Relaxed structures from a DFT study of Mo(NH3)Cl adsorbed on Mo/N-terminated β-Mo2N(001)

They can include metastable forms and reference structures, such as a clean host or a free molecule. Learned potentials proposed many of the starting structures, and made any amorphous part.

A slab (ClH3Mo73N37), relaxed in rev-vdW-DF2 with the first 72 atoms held:
114
Lattice="12.0037 0 0 -3.0009 9.0027 0 0 0 27.5" pbc="T T F"
Mo 1.511 1.5 6
Mo 7.512 1.5 6
Mo -1.49 4.501 6
Mo 4.511 4.501 6
Mo 1.51 7.502 6
Mo 7.512 7.502 6
N 0.01 0 6.094
N 6.012 0 6.094
N 3.011 3.001 6.094
N 9.013 3.001 6.094
N 0.01 6.002 6.094
N 6.012 6.002 6.094
Mo 4.511 1.5 6.189
Mo 10.513 1.5 6.189
Mo 1.511 4.501 6.189
Mo 7.512 4.501 6.189
Mo -1.49 7.502 6.189
Mo 4.511 7.502 6.189
Mo 3.011 0 7.997
Mo 9.013 0 7.997
Mo 0.01 3.001 7.997
Mo 6.012 3.001 7.997
Mo 3.011 6.002 7.997
Mo 9.013 6.002 7.997
N 1.511 1.5 8.091
N 7.512 1.5 8.091
N -1.49 4.501 8.091
N 4.511 4.501 8.091
N 1.51 7.502 8.091
N 7.512 7.502 8.091
Mo 0.01 0 8.185
Mo 6.012 0 8.185
Mo 3.011 3.001 8.185
Mo 9.013 3.001 8.185
Mo 0.01 6.002 8.185
Mo 6.012 6.002 8.185
Mo 4.511 1.5 9.993
Mo 10.513 1.5 9.993
Mo 1.511 4.501 9.993
Mo 7.512 4.501 9.993
Mo -1.49 7.502 9.993
Mo 4.511 7.502 9.993
N 3.011 0 10.088
N 9.013 0 10.088
N 0.01 3.001 10.088
N 6.012 3.001 10.088
N 3.011 6.002 10.088
N 9.013 6.002 10.088
Mo 1.511 1.5 10.182
Mo 7.512 1.5 10.182
Mo -1.49 4.501 10.182
Mo 4.511 4.501 10.182
Mo 1.51 7.502 10.182
Mo 7.512 7.502 10.182
Mo 0.01 0 11.99
Mo 6.012 0 11.99
Mo 3.011 3.001 11.99
Mo 9.013 3.001 11.99
Mo 0.01 6.002 11.99
Mo 6.012 6.002 11.99
N 4.511 1.5 12.084
N 10.513 1.5 12.084
N 1.511 4.501 12.084
N 7.512 4.501 12.084
N -1.49 7.502 12.084
N 4.511 7.502 12.084
Mo 3.011 0 12.178
Mo 9.013 0 12.178
Mo 0.01 3.001 12.178
Mo 6.012 3.001 12.178
Mo 3.011 6.002 12.178
Mo 9.013 6.002 12.178
N -2.978 8.986 14.049
N 5.994 0.02 14.051
N 3.011 2.999 14.053
N 9.013 2.998 14.058
Mo -1.471 4.47 14.111
Mo 4.518 4.51 14.148
N 0.014 5.998 14.051
N 6.002 6.001 14.057
Mo 7.488 7.505 14.126
Mo 1.524 1.49 14.159
Mo 7.514 1.521 14.153
Mo 10.522 1.484 14.239
Mo -1.439 7.544 14.24
Mo 1.494 7.514 14.159
Mo 4.503 7.527 14.241
Mo 4.473 1.471 14.257
Mo 1.508 4.494 14.254
Mo 7.491 4.484 14.268
Mo 0.012 0.045 16.043
Mo 9.008 0.003 15.983
Mo 0.01 2.994 15.986
Mo 2.974 3.007 16.047
Mo 2.999 5.997 15.981
Mo -0.002 8.989 15.989
Mo 3.036 8.958 16.041
Mo 5.972 2.975 16.072
Mo 8.973 3.034 16.1
Mo 0.056 6.015 16.051
Mo 6.068 5.979 16.107
Mo 9.03 5.994 16.072
N -1.403 4.493 16.24
N 1.529 1.492 16.345
N 7.514 1.454 16.277
N 4.445 4.53 16.265
N 1.512 7.523 16.346
N 7.519 7.591 16.259
Mo 7.614 4.64 17.595
Cl 6.005 2.992 18.593
N 8.11 5.223 19.711
H 8.023 6.239 19.811
H 9.085 4.98 19.913
H 7.509 4.771 20.408

A slab (ClH3Mo73N37), relaxed in rev-vdW-DF2 with the first 72 atoms held:
114
Lattice="12.0037 0 0 -3.0009 9.0027 0 0 0 27.5" pbc="T T F"
Mo 1.511 1.5 6
Mo 7.512 1.5 6
Mo -1.49 4.501 6
Mo 4.511 4.501 6
Mo 1.51 7.502 6
Mo 7.512 7.502 6
N 0.01 0 6.094
N 6.012 0 6.094
N 3.011 3.001 6.094
N 9.013 3.001 6.094
N 0.01 6.002 6.094
N 6.012 6.002 6.094
Mo 4.511 1.5 6.189
Mo 10.513 1.5 6.189
Mo 1.511 4.501 6.189
Mo 7.512 4.501 6.189
Mo -1.49 7.502 6.189
Mo 4.511 7.502 6.189
Mo 3.011 0 7.997
Mo 9.013 0 7.997
Mo 0.01 3.001 7.997
Mo 6.012 3.001 7.997
Mo 3.011 6.002 7.997
Mo 9.013 6.002 7.997
N 1.511 1.5 8.091
N 7.512 1.5 8.091
N -1.49 4.501 8.091
N 4.511 4.501 8.091
N 1.51 7.502 8.091
N 7.512 7.502 8.091
Mo 0.01 0 8.185
Mo 6.012 0 8.185
Mo 3.011 3.001 8.185
Mo 9.013 3.001 8.185
Mo 0.01 6.002 8.185
Mo 6.012 6.002 8.185
Mo 4.511 1.5 9.993
Mo 10.513 1.5 9.993
Mo 1.511 4.501 9.993
Mo 7.512 4.501 9.993
Mo -1.49 7.502 9.993
Mo 4.511 7.502 9.993
N 3.011 0 10.088
N 9.013 0 10.088
N 0.01 3.001 10.088
N 6.012 3.001 10.088
N 3.011 6.002 10.088
N 9.013 6.002 10.088
Mo 1.511 1.5 10.182
Mo 7.512 1.5 10.182
Mo -1.49 4.501 10.182
Mo 4.511 4.501 10.182
Mo 1.51 7.502 10.182
Mo 7.512 7.502 10.182
Mo 0.01 0 11.99
Mo 6.012 0 11.99
Mo 3.011 3.001 11.99
Mo 9.013 3.001 11.99
Mo 0.01 6.002 11.99
Mo 6.012 6.002 11.99
N 4.511 1.5 12.084
N 10.513 1.5 12.084
N 1.511 4.501 12.084
N 7.512 4.501 12.084
N -1.49 7.502 12.084
N 4.511 7.502 12.084
Mo 3.011 0 12.178
Mo 9.013 0 12.178
Mo 0.01 3.001 12.178
Mo 6.012 3.001 12.178
Mo 3.011 6.002 12.178
Mo 9.013 6.002 12.178
N 5.989 0.011 14.041
Mo 7.566 1.465 14.039
N 9.018 2.995 14.042
N 3.002 3.006 14.059
N -0.003 5.999 14.07
N 6.027 5.997 14.077
N -2.984 8.994 14.059
Mo 4.417 1.414 14.211
Mo 1.527 1.499 14.165
Mo 10.539 1.518 14.247
Mo 4.538 4.505 14.17
Mo 10.496 4.48 14.177
Mo 1.503 7.494 14.165
Mo 4.47 7.511 14.203
Mo 7.559 7.459 14.174
Mo 1.486 4.492 14.264
Mo 7.535 4.52 14.298
Mo -1.479 7.521 14.27
Mo 9.031 0.045 15.949
Mo 3.025 0.011 16
Mo 5.966 2.823 15.984
Mo 0.031 3.006 15.997
Mo 3.038 5.969 15.993
Mo 3 8.911 16.039
Mo 0.014 0.066 16.052
Mo 3.021 3.046 16.057
Mo 8.979 3.127 16.128
Mo 0.014 6.031 16.067
Mo 8.977 6.01 16.067
Mo 5.974 6.315 16.104
N 7.533 1.413 16.172
N 1.553 1.527 16.339
N -1.446 4.525 16.304
N 4.594 4.536 16.296
N 1.507 7.474 16.341
N 7.59 7.618 16.37
Mo 6.849 4.364 17.453
Cl 8.729 3.3 18.629
H 4.753 4.363 19.24
N 5.753 4.207 19.411
H 5.864 3.267 19.804
H 6.069 4.884 20.112

A slab (ClH3Mo73N37), relaxed in rev-vdW-DF2 with the first 72 atoms held:
114
Lattice="12.0037 0 0 -3.0009 9.0027 0 0 0 27.5" pbc="T T F"
Mo 1.511 1.5 6
Mo 7.512 1.5 6
Mo -1.49 4.501 6
Mo 4.511 4.501 6
Mo 1.51 7.502 6
Mo 7.512 7.502 6
N 0.01 0 6.094
N 6.012 0 6.094
N 3.011 3.001 6.094
N 9.013 3.001 6.094
N 0.01 6.002 6.094
N 6.012 6.002 6.094
Mo 4.511 1.5 6.189
Mo 10.513 1.5 6.189
Mo 1.511 4.501 6.189
Mo 7.512 4.501 6.189
Mo -1.49 7.502 6.189
Mo 4.511 7.502 6.189
Mo 3.011 0 7.997
Mo 9.013 0 7.997
Mo 0.01 3.001 7.997
Mo 6.012 3.001 7.997
Mo 3.011 6.002 7.997
Mo 9.013 6.002 7.997
N 1.511 1.5 8.091
N 7.512 1.5 8.091
N -1.49 4.501 8.091
N 4.511 4.501 8.091
N 1.51 7.502 8.091
N 7.512 7.502 8.091
Mo 0.01 0 8.185
Mo 6.012 0 8.185
Mo 3.011 3.001 8.185
Mo 9.013 3.001 8.185
Mo 0.01 6.002 8.185
Mo 6.012 6.002 8.185
Mo 4.511 1.5 9.993
Mo 10.513 1.5 9.993
Mo 1.511 4.501 9.993
Mo 7.512 4.501 9.993
Mo -1.49 7.502 9.993
Mo 4.511 7.502 9.993
N 3.011 0 10.088
N 9.013 0 10.088
N 0.01 3.001 10.088
N 6.012 3.001 10.088
N 3.011 6.002 10.088
N 9.013 6.002 10.088
Mo 1.511 1.5 10.182
Mo 7.512 1.5 10.182
Mo -1.49 4.501 10.182
Mo 4.511 4.501 10.182
Mo 1.51 7.502 10.182
Mo 7.512 7.502 10.182
Mo 0.01 0 11.99
Mo 6.012 0 11.99
Mo 3.011 3.001 11.99
Mo 9.013 3.001 11.99
Mo 0.01 6.002 11.99
Mo 6.012 6.002 11.99
N 4.511 1.5 12.084
N 10.513 1.5 12.084
N 1.511 4.501 12.084
N 7.512 4.501 12.084
N -1.49 7.502 12.084
N 4.511 7.502 12.084
Mo 3.011 0 12.178
Mo 9.013 0 12.178
Mo 0.01 3.001 12.178
Mo 6.012 3.001 12.178
Mo 3.011 6.002 12.178
Mo 9.013 6.002 12.178
N 9.006 2.999 14.041
N 5.999 6.02 14.047
N 0.01 0.011 14.053
Mo 7.493 1.53 14.067
N 3.014 3.001 14.061
N 0.021 5.979 14.059
Mo 7.543 7.496 14.118
N 3.005 9 14.051
Mo 1.489 1.495 14.155
Mo 4.496 4.512 14.166
Mo 7.491 4.523 14.24
Mo 10.506 4.46 14.16
Mo 4.442 7.44 14.23
Mo -1.486 7.465 14.238
Mo 1.527 7.487 14.168
Mo 4.528 1.516 14.254
Mo 10.538 1.54 14.299
Mo 1.526 4.505 14.263
Mo 3.037 -0.001 15.977
Mo 6.003 2.995 15.966
Mo 3.017 6.008 15.993
Mo 5.992 5.959 16.04
Mo 9.02 6.018 15.973
Mo 0.095 0.02 16.106
Mo 9.03 0.024 16.104
Mo 0.019 2.982 16.072
Mo 3.035 2.986 16.055
Mo 9.054 3.065 16.121
Mo -0.002 6.042 16.052
Mo 2.966 8.975 16.05
N 7.435 1.508 16.172
N 7.515 7.407 16.235
N 1.586 1.492 16.315
N -1.451 4.553 16.294
N 4.488 4.5 16.352
N 1.507 7.482 16.356
Mo 10.355 1.263 17.563
Cl 8.959 3.077 18.639
N 10.327 0.371 19.635
H 7.627 8.396 19.594
H 9.38 0.404 20.023
H 10.95 0.869 20.28

A slab (ClH3Mo73N37), relaxed in rev-vdW-DF2 with the first 72 atoms held:
114
Lattice="12.0037 0 0 -3.0009 9.0027 0 0 0 27.5" pbc="T T F"
Mo 1.511 1.5 6
Mo 7.512 1.5 6
Mo -1.49 4.501 6
Mo 4.511 4.501 6
Mo 1.51 7.502 6
Mo 7.512 7.502 6
N 0.01 0 6.094
N 6.012 0 6.094
N 3.011 3.001 6.094
N 9.013 3.001 6.094
N 0.01 6.002 6.094
N 6.012 6.002 6.094
Mo 4.511 1.5 6.189
Mo 10.513 1.5 6.189
Mo 1.511 4.501 6.189
Mo 7.512 4.501 6.189
Mo -1.49 7.502 6.189
Mo 4.511 7.502 6.189
Mo 3.011 0 7.997
Mo 9.013 0 7.997
Mo 0.01 3.001 7.997
Mo 6.012 3.001 7.997
Mo 3.011 6.002 7.997
Mo 9.013 6.002 7.997
N 1.511 1.5 8.091
N 7.512 1.5 8.091
N -1.49 4.501 8.091
N 4.511 4.501 8.091
N 1.51 7.502 8.091
N 7.512 7.502 8.091
Mo 0.01 0 8.185
Mo 6.012 0 8.185
Mo 3.011 3.001 8.185
Mo 9.013 3.001 8.185
Mo 0.01 6.002 8.185
Mo 6.012 6.002 8.185
Mo 4.511 1.5 9.993
Mo 10.513 1.5 9.993
Mo 1.511 4.501 9.993
Mo 7.512 4.501 9.993
Mo -1.49 7.502 9.993
Mo 4.511 7.502 9.993
N 3.011 0 10.088
N 9.013 0 10.088
N 0.01 3.001 10.088
N 6.012 3.001 10.088
N 3.011 6.002 10.088
N 9.013 6.002 10.088
Mo 1.511 1.5 10.182
Mo 7.512 1.5 10.182
Mo -1.49 4.501 10.182
Mo 4.511 4.501 10.182
Mo 1.51 7.502 10.182
Mo 7.512 7.502 10.182
Mo 0.01 0 11.99
Mo 6.012 0 11.99
Mo 3.011 3.001 11.99
Mo 9.013 3.001 11.99
Mo 0.01 6.002 11.99
Mo 6.012 6.002 11.99
N 4.511 1.5 12.084
N 10.513 1.5 12.084
N 1.511 4.501 12.084
N 7.512 4.501 12.084
N -1.49 7.502 12.084
N 4.511 7.502 12.084
Mo 3.011 0 12.178
Mo 9.013 0 12.178
Mo 0.01 3.001 12.178
Mo 6.012 3.001 12.178
Mo 3.011 6.002 12.178
Mo 9.013 6.002 12.178
N 5.999 6.019 14.049
N 0.02 0.001 14.057
N 6.008 0.003 14.051
Mo 1.504 1.492 14.147
Mo 7.493 1.532 14.111
N 3.011 3.003 14.053
N 9.012 3.004 14.058
N 0.028 5.982 14.051
Mo 7.537 7.499 14.126
Mo -1.492 4.481 14.152
Mo 4.497 4.512 14.159
Mo 7.503 4.518 14.239
Mo -1.483 7.477 14.242
Mo 1.528 7.49 14.159
Mo 4.46 7.461 14.24
Mo 4.514 1.507 14.254
Mo 10.534 1.518 14.267
Mo 1.548 4.531 14.257
Mo 3.023 0.005 15.981
Mo 3.048 2.995 16.047
Mo 6.012 3.007 15.986
Mo -0.015 6.046 16.041
Mo 3.022 6.015 15.989
Mo 6.009 5.956 16.043
Mo 9.017 5.999 15.983
Mo 8.996 0.007 16.072
Mo 11.957 0.023 16.106
Mo 0.05 3.026 16.072
Mo 9.052 2.968 16.1
Mo 2.965 8.99 16.051
N 7.424 1.509 16.24
N 1.576 1.471 16.264
N -1.493 4.548 16.277
N 4.493 4.509 16.345
N 7.505 7.414 16.259
N 1.508 7.481 16.345
Mo 10.409 1.363 17.595
Cl 0.02 3.005 18.593
N 9.914 0.778 19.711
H 7.141 8.791 19.846
H 8.907 0.882 19.87
H 10.417 1.328 20.415

A slab (ClH3Mo73N37), relaxed in rev-vdW-DF2 with the first 72 atoms held:
114
Lattice="12.0037 0 0 -3.0009 9.0027 0 0 0 27.5" pbc="T T F"
Mo 1.511 1.5 6
Mo 7.512 1.5 6
Mo -1.49 4.501 6
Mo 4.511 4.501 6
Mo 1.51 7.502 6
Mo 7.512 7.502 6
N 0.01 0 6.094
N 6.012 0 6.094
N 3.011 3.001 6.094
N 9.013 3.001 6.094
N 0.01 6.002 6.094
N 6.012 6.002 6.094
Mo 4.511 1.5 6.189
Mo 10.513 1.5 6.189
Mo 1.511 4.501 6.189
Mo 7.512 4.501 6.189
Mo -1.49 7.502 6.189
Mo 4.511 7.502 6.189
Mo 3.011 0 7.997
Mo 9.013 0 7.997
Mo 0.01 3.001 7.997
Mo 6.012 3.001 7.997
Mo 3.011 6.002 7.997
Mo 9.013 6.002 7.997
N 1.511 1.5 8.091
N 7.512 1.5 8.091
N -1.49 4.501 8.091
N 4.511 4.501 8.091
N 1.51 7.502 8.091
N 7.512 7.502 8.091
Mo 0.01 0 8.185
Mo 6.012 0 8.185
Mo 3.011 3.001 8.185
Mo 9.013 3.001 8.185
Mo 0.01 6.002 8.185
Mo 6.012 6.002 8.185
Mo 4.511 1.5 9.993
Mo 10.513 1.5 9.993
Mo 1.511 4.501 9.993
Mo 7.512 4.501 9.993
Mo -1.49 7.502 9.993
Mo 4.511 7.502 9.993
N 3.011 0 10.088
N 9.013 0 10.088
N 0.01 3.001 10.088
N 6.012 3.001 10.088
N 3.011 6.002 10.088
N 9.013 6.002 10.088
Mo 1.511 1.5 10.182
Mo 7.512 1.5 10.182
Mo -1.49 4.501 10.182
Mo 4.511 4.501 10.182
Mo 1.51 7.502 10.182
Mo 7.512 7.502 10.182
Mo 0.01 0 11.99
Mo 6.012 0 11.99
Mo 3.011 3.001 11.99
Mo 9.013 3.001 11.99
Mo 0.01 6.002 11.99
Mo 6.012 6.002 11.99
N 4.511 1.5 12.084
N 10.513 1.5 12.084
N 1.511 4.501 12.084
N 7.512 4.501 12.084
N -1.49 7.502 12.084
N 4.511 7.502 12.084
Mo 3.011 0 12.178
Mo 9.013 0 12.178
Mo 0.01 3.001 12.178
Mo 6.012 3.001 12.178
Mo 3.011 6.002 12.178
Mo 9.013 6.002 12.178
N 0.017 0.002 14.041
N 0.023 5.983 14.047
N 6.009 0 14.061
Mo 1.53 1.47 14.068
N 3.017 3.003 14.051
N 9.013 2.99 14.053
Mo 10.483 4.507 14.118
N 6.001 6.024 14.059
Mo 7.534 1.505 14.155
Mo 4.495 4.517 14.168
Mo 7.508 4.539 14.238
Mo 1.579 4.564 14.23
Mo -1.469 7.481 14.24
Mo 1.526 7.492 14.165
Mo 7.52 7.544 14.16
Mo 4.495 1.484 14.254
Mo 10.489 1.462 14.299
Mo 4.496 7.498 14.263
Mo 3.019 0.006 15.966
Mo 5.985 3.002 15.977
Mo 0.03 6.045 16.04
Mo 3.005 5.996 15.994
Mo 9.005 5.985 15.973
Mo 5.987 0.015 16.055
Mo 9.004 0.018 16.073
Mo -0.007 2.977 16.104
Mo 3.056 3.029 16.05
Mo 8.925 2.981 16.106
Mo 6.024 5.962 16.052
Mo 8.972 8.939 16.12
N 1.588 1.493 16.173
N -1.493 4.596 16.235
N 7.435 1.509 16.315
N 7.473 7.45 16.293
N 4.515 4.521 16.356
N 1.534 7.504 16.352
Mo 10.668 1.737 17.56
Cl -2.94 8.928 18.639
N 10.678 2.63 19.632
H 10.464 3.63 19.577
H -0.407 2.518 20.072
H 9.98 2.192 20.242
